Relaxed structures: Fm-3m ThN(100) on Fm-3m ScAs(100)

9 cells of ThN(100) on 8 of ScAs(100), with [01-1] along [001]; the film is strained by −0.1% and −0.1% in the plane and +0.3% along its normal. The learned potential PET-MAD placed the film on the substrate, for up to three pairs of terminations. DFT then relaxed up to 6 Å on each side of the interface, with the rest of the substrate held and the rest of the film rigid, and the same atoms of each slab alone.

The interface (40 As, 45 N, 40 Sc and 45 Th atoms), relaxed in r2SCAN+rVV10:
170
Lattice="7.7361 7.7361 0 -7.7361 7.7361 0 0 0 38.4" pbc="T T F"
As -1.932 1.936 7.107
As 1.936 1.936 7.107
As -5.8 5.804 7.107
As -1.932 5.804 7.107
As 1.936 5.804 7.107
As 5.804 5.804 7.107
As -1.932 9.672 7.107
As 1.936 9.672 7.107
Sc -0.002 0.005 7.288
Sc -3.87 3.873 7.288
Sc -0.002 3.873 7.288
Sc 3.866 3.873 7.288
Sc -3.87 7.741 7.288
Sc -0.002 7.741 7.288
Sc 3.866 7.741 7.288
Sc -0.002 11.609 7.288
As -0.001 0.001 9.927
Sc -1.934 1.936 9.905
Sc 1.934 1.936 9.905
As -3.869 3.869 9.927
As -0.001 3.869 9.927
As 3.867 3.869 9.927
Sc -5.802 5.804 9.905
Sc -1.934 5.804 9.905
Sc 1.934 5.804 9.905
Sc 5.802 5.804 9.905
As -3.869 7.737 9.927
As -0.001 7.737 9.927
As 3.867 7.737 9.927
Sc -1.934 9.672 9.905
Sc 1.934 9.672 9.905
As -0.001 11.605 9.927
Sc 0 0 12.645
As -1.934 1.934 12.645
As 1.934 1.934 12.645
Sc -3.868 3.868 12.645
Sc 0 3.868 12.645
Sc 3.868 3.868 12.645
As -5.802 5.802 12.645
As -1.934 5.802 12.645
As 1.934 5.802 12.645
As 5.802 5.802 12.645
Sc -3.868 7.736 12.645
Sc 0 7.736 12.645
Sc 3.868 7.736 12.645
As -1.934 9.67 12.645
As 1.934 9.67 12.645
Sc 0 11.604 12.645
As -0.006 0.007 15.339
Sc 1.919 1.936 15.326
As 3.868 3.876 15.28
Sc 1.934 5.821 15.348
Sc 5.801 5.822 15.348
As -3.868 7.734 15.33
As 0.005 7.742 15.337
Sc -1.92 9.672 15.324
As -0.012 3.872 15.359
Sc -5.78 5.779 15.375
Sc -1.956 5.778 15.375
As 3.868 7.753 15.388
Sc 1.964 9.692 15.379
Sc 5.773 9.692 15.378
As 0.011 11.609 15.356
As 3.868 11.601 15.497
Sc -3.867 11.588 17.781
Sc 0.036 3.895 17.928
Sc -7.713 7.728 17.886
Sc -0.022 7.731 17.881
Sc -3.869 7.792 17.879
Sc -0.036 11.63 17.922
Sc 3.866 7.719 17.992
As 1.945 1.959 18.169
As -1.944 9.694 18.166
Sc -3.872 3.948 18.304
As -5.807 5.837 18.323
As -1.93 5.837 18.325
As 1.966 5.792 18.264
As 5.769 5.792 18.261
As -1.905 1.92 18.467
As 1.905 9.657 18.454
N -3.886 4.218 20.909
Th 1.291 1.773 21.19
Th -1.368 4.31 21.202
Th 3.842 4.389 21.174
Th -3.892 6.744 21.192
Th 1.259 6.952 21.184
Th 6.426 6.951 21.183
Th -1.342 9.511 21.192
Th 3.845 9.518 21.206
Th 1.325 12.047 21.201
N 3.847 6.96 21.424
N 1.256 4.298 21.474
N -6.576 7.019 21.466
N -1.21 7.021 21.472
N -3.891 9.64 21.489
N -1.314 12.037 21.478
N -1.218 1.72 21.574
N 1.166 9.455 21.568
N 3.842 4.373 23.541
N 1.266 6.918 23.605
N 6.421 6.917 23.608
N 1.279 1.771 23.655
N -1.263 4.336 23.684
N -3.893 6.989 23.692
N -1.329 9.508 23.659
N 3.844 9.472 23.673
N 1.211 12.072 23.684
Th -3.893 4.357 23.769
Th -1.317 1.773 23.894
Th 1.26 4.354 23.863
Th -6.452 6.907 23.855
Th -1.333 6.908 23.856
Th 3.843 6.936 23.867
Th -3.893 9.502 23.855
Th 1.268 9.51 23.892
Th -1.31 12.09 23.863
N -1.314 1.771 26.389
Th 1.265 1.771 26.389
N -3.893 4.35 26.389
Th -1.314 4.35 26.389
N 1.265 4.35 26.389
Th 3.844 4.35 26.389
N -6.471 6.928 26.389
Th -3.893 6.928 26.389
N -1.314 6.928 26.389
Th 1.265 6.928 26.389
N 3.843 6.928 26.389
Th 6.422 6.928 26.389
N -3.893 9.507 26.389
Th -1.314 9.507 26.389
N 1.265 9.507 26.389
Th 3.844 9.507 26.389
N -1.314 12.086 26.389
Th 1.265 12.086 26.389
Th -1.311 1.767 28.894
Th -3.889 4.345 28.894
Th 1.268 4.345 28.894
Th -6.468 6.924 28.894
Th -1.311 6.924 28.894
Th 3.847 6.924 28.894
Th -3.889 9.503 28.894
Th 1.268 9.503 28.894
Th -1.311 12.081 28.894
N 1.266 1.77 29.035
N -1.312 4.348 29.035
N 3.845 4.348 29.035
N -3.891 6.927 29.035
N 1.266 6.927 29.035
N 6.424 6.927 29.035
N -1.312 9.506 29.035
N 3.845 9.506 29.035
N 1.266 12.085 29.035
N -1.312 1.772 31.344
N -3.891 4.351 31.344
N 1.267 4.351 31.344
N -6.469 6.93 31.344
N -1.312 6.93 31.344
N 3.845 6.93 31.344
N -3.891 9.508 31.344
N 1.267 9.508 31.344
N -1.312 12.087 31.344
Th 1.27 1.766 31.415
Th -1.309 4.344 31.415
Th 3.849 4.344 31.415
Th -3.888 6.923 31.415
Th 1.27 6.923 31.415
Th 6.427 6.923 31.415
Th -1.309 9.502 31.415
Th 3.848 9.502 31.415
Th 1.27 12.08 31.415

The strained slab of Fm-3m ThN(100) alone (45 N and 45 Th atoms), relaxed in r2SCAN+rVV10:
90
Lattice="7.7361 7.7361 0 -7.7361 7.7361 0 0 0 24" pbc="T T F"
N -1.315 1.796 6.938
Th 1.263 1.799 6.938
N -3.895 4.38 6.931
Th -1.318 4.379 6.941
N 1.267 4.379 6.944
Th 3.842 4.378 6.934
N -6.475 6.958 6.937
Th -3.894 6.956 6.942
N -1.311 6.958 6.937
Th 1.261 6.959 6.936
N 3.843 6.955 6.946
Th 6.422 6.959 6.937
N -3.894 9.543 6.941
Th -1.315 9.535 6.938
N 1.262 9.533 6.939
Th 3.842 9.539 6.94
N -1.32 12.115 6.944
Th 1.266 12.115 6.941
N 1.264 1.801 9.319
N -1.313 4.379 9.324
N 3.842 4.379 9.312
N -3.894 6.958 9.326
N 1.264 6.957 9.316
N 6.419 6.957 9.317
N -1.316 9.537 9.319
N 3.842 9.533 9.322
N 1.262 12.115 9.324
Th -1.316 1.802 9.493
Th -3.894 4.38 9.492
Th 1.262 4.379 9.493
Th -6.472 6.958 9.492
Th -1.316 6.958 9.492
Th 3.842 6.959 9.494
Th -3.894 9.535 9.493
Th 1.264 9.538 9.493
Th -1.314 12.115 9.493
N -1.315 1.8 12
Th 1.263 1.8 12
N -3.894 4.378 12
Th -1.315 4.378 12
N 1.263 4.378 12
Th 3.842 4.378 12
N -6.473 6.957 12
Th -3.894 6.957 12
N -1.315 6.957 12
Th 1.263 6.957 12
N 3.842 6.957 12
Th 6.421 6.957 12
N -3.894 9.536 12
Th -1.315 9.536 12
N 1.263 9.536 12
Th 3.842 9.536 12
N -1.315 12.114 12
Th 1.263 12.114 12
Th -1.312 1.795 14.505
Th -3.891 4.374 14.505
Th 1.266 4.374 14.505
Th -6.47 6.953 14.505
Th -1.312 6.953 14.505
Th 3.845 6.953 14.505
Th -3.891 9.531 14.505
Th 1.266 9.531 14.505
Th -1.312 12.11 14.505
N 1.265 1.798 14.646
N -1.314 4.377 14.646
N 3.844 4.377 14.646
N -3.892 6.956 14.646
N 1.265 6.956 14.646
N 6.422 6.956 14.646
N -1.314 9.534 14.646
N 3.844 9.534 14.646
N 1.265 12.113 14.646
N -1.313 1.801 16.955
Th 1.268 1.794 17.026
N -3.892 4.38 16.955
Th -1.31 4.373 17.026
N 1.265 4.38 16.955
Th 3.847 4.373 17.026
N -6.471 6.958 16.955
Th -3.889 6.952 17.026
N -1.313 6.958 16.955
Th 1.268 6.952 17.026
N 3.844 6.958 16.955
Th 6.426 6.952 17.026
N -3.892 9.537 16.955
Th -1.31 9.53 17.026
N 1.265 9.537 16.955
Th 3.847 9.53 17.026
N -1.313 12.116 16.955
Th 1.268 12.109 17.026
